Relaxed crystal structures

CuAgC (P63/mmc), relaxed in r2SCAN:
{"group": "P6_3/mmc", "cell": {"a": 2.586, "c": 28.344}, "sites": [["Cu", "4f", "1/3", "2/3", 0.0354], ["Ag", "4e", 0, 0, 0.118], ["C", "2c", "1/3", "2/3", 0.25], ["C", "2d", "1/3", "2/3", 0.75]]}

CuAgC (P-3), relaxed in r2SCAN:
{"group": "P-3", "cell": {"a": 4.956, "c": 43.747}, "sites": [["Cu", "2d", "1/3", "2/3", 0.0241], ["Cu", "6g", 0.8335, 0.6662, 0.0238], ["Cu", "2c", 0, 0, 0.0713], ["Cu", "6g", 0.4993, 0.0015, 0.0718], ["Cu", "2d", "2/3", "1/3", 0.1215], ["Cu", "6g", 0.175, 0.333, 0.1189], ["Ag", "6g", 0.3371, 0.0039, 0.174], ["Ag", "6g", 0.6666, -0.0004, 0.2288], ["Ag", "2c", 0, 0, 0.2833], ["Ag", "2d", "1/3", "2/3", 0.2833], ["Ag", "2d", "2/3", "1/3", 0.2833], ["Ag", "6g", 0.3334, 0.0001, 0.3379], ["C", "2c", 0, 0, 0.419], ["C", "6g", 0.5, 0, 0.419], ["C", "2d", "1/3", "2/3", 0.419], ["C", "6g", 0.8333, 0.6667, 0.419], ["C", "2d", "1/3", "2/3", 0.5], ["C", "6g", 0.1667, 0.3333, 0.5]]}

CuAgC (P3), relaxed in r2SCAN:
{"group": "P3", "cell": {"a": 4.955, "c": 43.782}, "sites": [["Cu", "1b", "1/3", "2/3", 0], ["Cu", "3d", 0.8333, 0.6667, 0], ["Cu", "1a", 0, 0, 0.0475], ["Cu", "3d", 0.4999, -0.0001, 0.0475], ["Cu", "1c", "2/3", "1/3", 0.0951], ["Cu", "3d", 0.1667, 0.3335, 0.0952], ["Cu", "1b", "1/3", "2/3", 0.1431], ["Cu", "3d", 0.8334, 0.6663, 0.1429], ["Cu", "1a", 0, 0, 0.1903], ["Cu", "3d", 0.4993, 0.0015, 0.1909], ["Cu", "1c", "2/3", "1/3", 0.2405], ["Cu", "3d", 0.175, 0.333, 0.2379], ["Ag", "3d", 0.3371, 0.004, 0.2929], ["Ag", "3d", 0.6666, -0.0004, 0.3478], ["Ag", "1a", 0, 0, 0.4027], ["Ag", "1b", "1/3", "2/3", 0.4027], ["Ag", "1c", "2/3", "1/3", 0.4027], ["Ag", "3d", 0.3333, 0, 0.4575], ["Ag", "3d", 0.6667, 0, 0.5124], ["Ag", "1a", 0, 0, 0.5672], ["Ag", "1b", "1/3", "2/3", 0.5672], ["Ag", "1c", "2/3", "1/3", 0.5672], ["Ag", "3d", 0.3333, 0, 0.6217], ["Ag", "3d", 0.6667, 0, 0.6764], ["C", "1b", "1/3", "2/3", 0.7571], ["C", "3d", 0.8333, 0.6666, 0.7571], ["C", "1c", "2/3", "1/3", 0.7571], ["C", "3d", 0.1667, 0.3334, 0.7571], ["C", "1a", 0, 0, 0.8379], ["C", "3d", 0.5, 0, 0.8379], ["C", "1b", "1/3", "2/3", 0.8379], ["C", "3d", 0.8333, 0.6667, 0.8379], ["C", "1b", "1/3", "2/3", 0.9188], ["C", "3d", 0.8333, 0.6667, 0.9188], ["C", "1c", "2/3", "1/3", 0.9188], ["C", "3d", 0.1667, 0.3333, 0.9188]]}

CuAgC (P2/m), relaxed in r2SCAN:
{"group": "P2/m", "cell": {"a": 4.257, "b": 2.578, "c": 83.558, "beta": 88.51}, "sites": [["Cu", "2m", 0.1673, 0, 0.0124], ["Cu", "2n", 0.6673, 0.5, 0.0124], ["Cu", "2m", 0.503, 0, 0.0372], ["Cu", "2n", 0.0032, 0.5, 0.0372], ["Cu", "2m", 0.8394, 0, 0.0619], ["Cu", "2n", 0.3382, 0.5, 0.0621], ["Cu", "2m", 0.1732, 0, 0.087], ["Cu", "2n", 0.6764, 0.5, 0.0865], ["Cu", "2m", 0.5165, 0, 0.1109], ["Cu", "2n", 0.0076, 0.5, 0.1122], ["Cu", "2m", 0.8648, 0, 0.1385], ["Cu", "2n", 0.37, 0.5, 0.1348], ["Ag", "2m", 0.3428, 0, 0.1619], ["Ag", "2n", 0.8343, 0.5, 0.1789], ["Ag", "2m", 0.3249, 0, 0.1969], ["Ag", "2n", 0.8157, 0.5, 0.2147], ["Ag", "2m", 0.3065, 0, 0.2325], ["Ag", "2n", 0.7974, 0.5, 0.2503], ["Ag", "2m", 0.2883, 0, 0.2682], ["Ag", "2n", 0.7792, 0.5, 0.2859], ["Ag", "2m", 0.27, 0, 0.3038], ["Ag", "2n", 0.7611, 0.5, 0.3214], ["Ag", "2m", 0.2517, 0, 0.3398], ["Ag", "2n", 0.7433, 0.5, 0.3563], ["C", "2m", 0.0633, 0, 0.3941], ["C", "2m", 0.3974, 0, 0.3941], ["C", "2n", 0.5628, 0.5, 0.394], ["C", "2n", 0.898, 0.5, 0.394], ["C", "2m", 0.6903, 0, 0.4364], ["C", "2m", 0.025, 0, 0.4364], ["C", "2n", 0.1903, 0.5, 0.4364], ["C", "2n", 0.525, 0.5, 0.4364], ["C", "2m", 0.0188, 0, 0.4788], ["C", "2m", 0.3535, 0, 0.4788], ["C", "2n", 0.5188, 0.5, 0.4788], ["C", "2n", 0.8535, 0.5, 0.4788]]}

CuAgC (P-3m1), relaxed in r2SCAN:
{"group": "P-3m1", "cell": {"a": 2.961, "c": 10.017}, "sites": [["C", "2c", 0, 0, 0.0653], ["Cu", "2d", "1/3", "2/3", 0.1655], ["Ag", "2d", "2/3", "1/3", 0.3836]]}

CuAgC (P-3), relaxed in r2SCAN:
{"group": "P-3", "cell": {"a": 4.956, "c": 43.745}, "sites": [["Cu", "2d", "1/3", "2/3", 0.0236], ["Cu", "6g", 0.8337, 0.6675, 0.024], ["Cu", "2c", 0, 0, 0.0724], ["Cu", "6g", 0.4989, -0.0022, 0.0715], ["Cu", "2d", "2/3", "1/3", 0.1173], ["Cu", "6g", 0.167, 0.3337, 0.1203], ["Ag", "2c", 0, 0, 0.1733], ["Ag", "2d", "1/3", "2/3", 0.1733], ["Ag", "2d", "2/3", "1/3", 0.175], ["Ag", "6g", 0.3319, -0.0014, 0.2288], ["Ag", "6g", 0.6667, 0, 0.2833], ["Ag", "2c", 0, 0, 0.3379], ["Ag", "2d", "1/3", "2/3", 0.3379], ["Ag", "2d", "2/3", "1/3", 0.3378], ["C", "2c", 0, 0, 0.4189], ["C", "6g", 0.5, 0, 0.419], ["C", "2d", "1/3", "2/3", 0.4189], ["C", "6g", 0.8333, 0.6666, 0.419], ["C", "2d", "1/3", "2/3", 0.5], ["C", "6g", 0.1667, 0.3333, 0.5]]}

CuAgC (R3), relaxed in r2SCAN:
{"group": "R3", "cell": {"a": 4.952, "c": 90.14}, "sites": [["Cu", "3a", 0, 0, 0], ["Cu", "3a", 0, 0, 0.0714], ["Cu", "3a", 0, 0, 0.3578], ["Cu", "3a", 0, 0, 0.7137], ["Cu", "9b", 0.0006, 0.4919, 0.0013], ["Cu", "9b", 0.0017, 0.4991, 0.7141], ["Cu", "9b", 0.1586, 0.8245, 0.4036], ["Cu", "9b", 0.166, 0.8306, 0.6908], ["Ag", "3a", 0, 0, 0.2548], ["Ag", "3a", 0, 0, 0.5881], ["Ag", "3a", 0, 0, 0.8144], ["Ag", "3a", 0, 0, 0.9216], ["Ag", "9b", 0.0006, 0.3335, 0.2814], ["Ag", "9b", 0.0003, 0.6706, 0.9746], ["Ag", "9b", 0.0023, 0.3296, 0.0969], ["Ag", "9b", 0.0046, 0.6709, 0.1237], ["C", "3a", 0, 0, 0.2152], ["C", "3a", 0, 0, 0.5097], ["C", "3a", 0, 0, 0.5486], ["C", "3a", 0, 0, 0.8427], ["C", "9b", 0, 0.5, 0.5485], ["C", "9b", 0.1667, 0.3335, 0.1763], ["C", "9b", 0.1667, 0.3334, 0.5485], ["C", "9b", 0.1672, 0.3344, 0.8429]]}
